Relaxed structures from a DFT study of gaseous Ir(NMe2)2; name: bis(dimethylamido)iridium

They can include metastable forms and fragments. An ion may have rearranged or come apart. Learned potentials proposed many of the starting structures.

The neutral form of Ir(NMe2)2 (4 C, 12 H, 1 Ir and 2 N atoms, doublet), relaxed in ωB97X-D3(BJ):
19
pbc="F F F"
Ir -0.027 0.051 -0.047
C -1.47 1.315 2.203
N -1.463 0.327 1.136
C -2.695 -0.448 1.125
H -1.582 0.829 3.19
H -2.311 2.022 2.078
H -0.532 1.887 2.201
H -3.57 0.209 0.969
H -2.836 -0.977 2.086
H -2.671 -1.193 0.317
C 1.47 -1.32 -2.196
N 1.437 -0.277 -1.181
C 2.698 0.448 -1.128
H 1.65 -0.886 -3.197
H 2.28 -2.045 -1.991
H 0.514 -1.862 -2.217
H 2.659 1.226 -0.352
H 3.537 -0.236 -0.898
H 2.913 0.932 -2.098

The cation of Ir(NMe2)2 (4 C, 12 H, 1 Ir and 2 N atoms, charge +1, triplet), relaxed in ωB97X-D3(BJ):
19
pbc="F F F"
Ir -1.151 0.288 -0.041
C 0.237 0.429 -2.587
N -0.141 1.118 -1.355
C 0.661 2.307 -1.075
H -0.369 -0.479 -2.721
H 1.307 0.163 -2.572
H 0.053 1.1 -3.442
H 0.36 2.756 -0.117
H 1.734 2.056 -1.047
H 0.493 3.047 -1.874
C -0.583 -2.329 1.081
N -0.74 -0.897 1.324
C -0.159 -0.446 2.586
H 0.48 -2.618 1.127
H -0.999 -2.6 0.1
H -1.132 -2.885 1.858
H -0.692 -0.933 3.419
H 0.908 -0.719 2.644
H -0.268 0.643 2.692

The anion of Ir(NMe2)2 (4 C, 12 H, 1 Ir and 2 N atoms, charge -1, singlet), relaxed in ωB97X-D3(BJ):
19
pbc="F F F"
Ir 0.008 -0.014 0.014
C -1.49 1.307 2.218
N -1.462 0.301 1.176
C -2.716 -0.424 1.138
H -1.657 0.854 3.221
H -2.309 2.043 2.056
H -0.534 1.849 2.236
H -3.576 0.255 0.94
H -2.924 -0.934 2.105
H -2.683 -1.182 0.344
C 1.49 -1.306 -2.219
N 1.469 -0.314 -1.164
C 2.716 0.424 -1.138
H 1.633 -0.839 -3.219
H 2.321 -2.034 -2.081
H 0.541 -1.86 -2.227
H 2.688 1.172 -0.334
H 3.586 -0.248 -0.965
H 2.901 0.95 -2.102
